Relaxed surfaces of AgAlSnSe4 (I-4)

Miller indices refer to the conventional cell with roughly a = 6.0 Å, c = 10.9 Å. A slab's termination, or an adsorbate's site, needn't be the most stable one. Unless it was free, the lattice is the bulk crystal's, which may come from another functional.

A (112) slab (4 Ag, 4 Al, 16 Se and 4 Sn atoms), relaxed in r2SCAN with the first 10 atoms held:
28
Lattice="6.8703 0 0 0 8.3804 0 0 0 27.7008" pbc="T T F"
Ag 1.759 0 11.46
Sn 5.194 2.095 11.46
Al 1.759 4.19 11.46
Se 5.013 6.441 13.841
Se 1.697 4.093 13.859
Se 4.894 1.939 13.996
Se 1.507 0.098 14.106
Al 6.074 0 14.781
Ag 6.074 4.19 14.781
Sn 2.639 6.285 14.781
Se 6.111 7.78 6.855
Se 2.558 0.936 7.481
Se 3.056 5.784 7.502
Al 4.239 7.825 8.255
Sn 1.142 7.198 8.355
Ag 2.896 3.247 8.52
Se 0.696 2.268 10.487
Se 4.04 4.233 10.702
Se 0.52 6.169 10.671
Se 4.372 8.158 10.682
Se 2.536 2.22 16.367
Se 6.195 0.021 17.266
Se 2.415 6.057 17.325
Ag 3.595 0.065 17.394
Se 5.692 4.279 17.563
Sn 0.463 2.31 17.879
Al 3.338 3.828 17.92
Se 2.009 3.078 19.811

A (100) slab (4 Ag, 4 Al, 16 Se and 4 Sn atoms), relaxed in r2SCAN:
28
Lattice="5.9258 0 0 0 10.8891 0 0 0 26.6099" pbc="T T F"
Se 4.358 1.201 7.037
Se 1.562 4.207 7.505
Sn 3.169 2.575 8.65
Ag 5.726 0.478 9.052
Al 0.446 4.973 9.367
Se 1.395 7.002 10.087
Se 4.564 3.977 10.404
Se 4.304 9.499 10.369
Se 1.663 1.494 10.49
Ag 2.848 5.513 11.736
Al 2.968 10.884 11.799
Sn 5.886 8.195 11.876
Se 4.431 1.349 13.161
Se 1.294 4.047 13.335
Se 1.669 9.491 13.275
Se 4.458 6.794 13.449
Sn 3.003 2.75 14.734
Al 5.921 5.439 14.811
Ag 0.115 0.068 14.874
Se 1.3 6.939 16.12
Se 4.585 4.055 16.241
Se 4.325 9.421 16.206
Se 1.567 1.557 16.523
Al 2.517 10.418 17.242
Ag 3.162 5.922 17.558
Sn 5.72 8.019 17.959
Se 1.401 9.652 19.105
Se 4.531 6.645 19.573

A (112) slab (4 Ag, 4 Al, 16 Se and 4 Sn atoms), relaxed in r2SCAN with the first 14 atoms held:
28
Lattice="6.8703 0 0 0 8.3804 0 0 0 25.3015" pbc="T T F"
Se 0.698 2.251 10.521
Se 4.252 8.283 10.539
Se 0.579 6.13 10.675
Se 4.062 4.288 10.786
Ag 1.759 0 11.46
Sn 5.194 2.095 11.46
Al 1.759 4.19 11.46
Se 5.013 6.441 13.841
Se 1.697 4.093 13.859
Se 4.894 1.939 13.996
Se 1.507 0.098 14.106
Al 6.074 0 14.781
Ag 6.074 4.19 14.781
Sn 2.639 6.285 14.781
Se 6.784 4.199 6.986
Se 3.578 2.049 7.156
Se 6.684 0.041 7.302
Se 3.351 6.47 7.313
Ag 4.522 4.204 8.136
Sn 0.87 6.264 8.113
Al 4.439 0.107 8.154
Se 6.007 8.213 17.144
Se 2.192 5.996 17.291
Se 5.715 4.15 17.439
Ag 3.467 0.02 17.487
Al 3.421 3.984 17.575
Se 2.309 2.142 18.395
Sn 6.422 1.922 18.771

A (112) slab (4 Ag, 4 Al, 16 Se and 4 Sn atoms), relaxed in r2SCAN with the first 14 atoms held:
28
Lattice="6.8703 0 0 0 8.3804 0 0 0 25.3015" pbc="T T F"
Se 0.698 2.251 10.521
Se 4.252 8.283 10.539
Se 0.579 6.13 10.675
Se 4.062 4.288 10.786
Ag 1.759 0 11.46
Sn 5.194 2.095 11.46
Al 1.759 4.19 11.46
Se 5.013 6.441 13.841
Se 1.697 4.093 13.859
Se 4.894 1.939 13.996
Se 1.507 0.098 14.106
Al 6.074 0 14.781
Ag 6.074 4.19 14.781
Sn 2.639 6.285 14.781
Se 6.829 4.119 7.071
Se 3.502 2.041 7.187
Se 6.656 0.026 7.31
Se 3.332 6.451 7.296
Al 4.406 0.091 8.143
Ag 4.508 4.187 8.127
Sn 0.858 6.246 8.104
Se 6.031 8.219 17.146
Se 2.21 6 17.296
Se 5.737 4.161 17.442
Ag 3.491 0.009 17.489
Al 3.444 3.991 17.574
Se 2.329 2.141 18.367
Sn 6.447 1.931 18.77

A (001) slab (6 Ag, 6 Al, 24 Se and 6 Sn atoms), relaxed in r2SCAN with the first 16 atoms held:
42
Lattice="5.9258 0 0 0 11.8517 0 0 0 30.7336" pbc="T T F"
Sn 0 2.963 12.645
Sn 0 8.889 12.645
Se 1.661 1.523 13.953
Se 4.265 4.403 13.953
Se 1.661 7.448 13.953
Se 4.265 10.329 13.953
Ag 0 0 15.367
Al 2.963 2.963 15.367
Ag 0 5.926 15.367
Al 2.963 8.889 15.367
Se 4.403 1.661 16.781
Se 1.523 4.265 16.781
Se 4.403 7.586 16.781
Se 1.523 10.191 16.781
Sn 2.963 0 18.089
Sn 2.963 5.926 18.089
Sn 2.3 10.745 7.551
Se 3.894 5.208 8.448
Se 4.784 10.393 8.411
Se 1.528 1.228 8.511
Se 1.967 6.756 8.491
Ag 3.104 3.04 9.789
Al 5.878 5.951 9.847
Ag 2.972 8.946 9.786
Al 5.919 0.055 9.893
Se 1.329 4.553 11.211
Se 4.456 1.342 11.298
Se 4.512 7.305 11.282
Se 1.444 10.527 11.296
Se 1.329 1.516 19.283
Se 4.563 4.366 19.267
Se 4.59 10.565 19.597
Se 1.378 7.164 19.684
Al 5.784 5.643 20.841
Al 0.064 0.251 20.862
Ag 2.933 2.947 20.854
Ag 2.928 9.05 21.033
Se 5.061 2.073 22.247
Se 0.793 3.842 22.239
Se 4.686 7.304 22.176
Se 1.379 10.768 22.375
Sn 1.055 8.26 23.113

A (110) slab (4 Ag, 4 Al, 16 Se and 4 Sn atoms), relaxed in r2SCAN with the first 12 atoms held:
28
Lattice="6.8703 0 0 -1.759 6.6413 0 0 0 31.0051" pbc="T T F"
Se -0.579 5.856 11.546
Se 2.808 5.967 13.388
Al 0 0 13.485
Ag 2.556 3.321 13.485
Se 0.062 2.399 13.583
Se -0.698 5.702 15.425
Sn 3.435 0 15.58
Se 3.736 2.536 15.736
Se 0.252 2.646 17.578
Ag 0 0 17.675
Al 2.556 3.321 17.675
Se 2.618 5.72 17.773
Sn 4.87 0.268 7.155
Se 3.544 2.495 7.187
Se 0.295 2.58 9.21
Al 2.674 3.261 9.218
Se 2.331 5.642 9.349
Ag 6.362 0.133 9.746
Se 3.641 2.353 11.233
Sn -0.874 3.305 11.378
Se 3.632 2.358 19.606
Sn -0.874 3.359 19.777
Se -0.575 5.901 19.945
Ag 2.35 3.846 21.267
Al 6.659 0.073 21.706
Se 0.107 2.442 21.934
Se 2.623 6.165 22.248
Se 4.513 5.618 23.71
